Relaxed crystal structures

Rb3La2Sb3 (Pmmn), relaxed in r2SCAN+rVV10:
{"group": "Pmmn", "origin": 2, "cell": {"a": 15.564, "b": 5.095, "c": 8.954}, "sites": [["La", "4f", 0.3944, 0.25, 0.0193], ["Sb", "2a", 0.25, 0.25, 0.2563], ["Sb", "4f", 0.5742, 0.25, 0.1928], ["Rb", "2a", 0.25, 0.25, 0.6552], ["Rb", "4f", 0.5872, 0.25, 0.6194]]}

K3La3Sb4 (I-43d), relaxed in r2SCAN+rVV10:
{"group": "I-43d", "cell": {"a": 11.774}, "sites": [["K", "12a", 0.375, 0, 0.25], ["La", "12b", 0.875, 0, 0.25], ["Sb", "16c", 0.0399, 0.0399, 0.0399]]}

Cs3La3Sb4 (I-43d), relaxed in r2SCAN+rVV10:
{"group": "I-43d", "cell": {"a": 11.872}, "sites": [["Cs", "12a", 0.375, 0, 0.25], ["La", "12b", 0.875, 0, 0.25], ["Sb", "16c", 0.057, 0.057, 0.057]]}
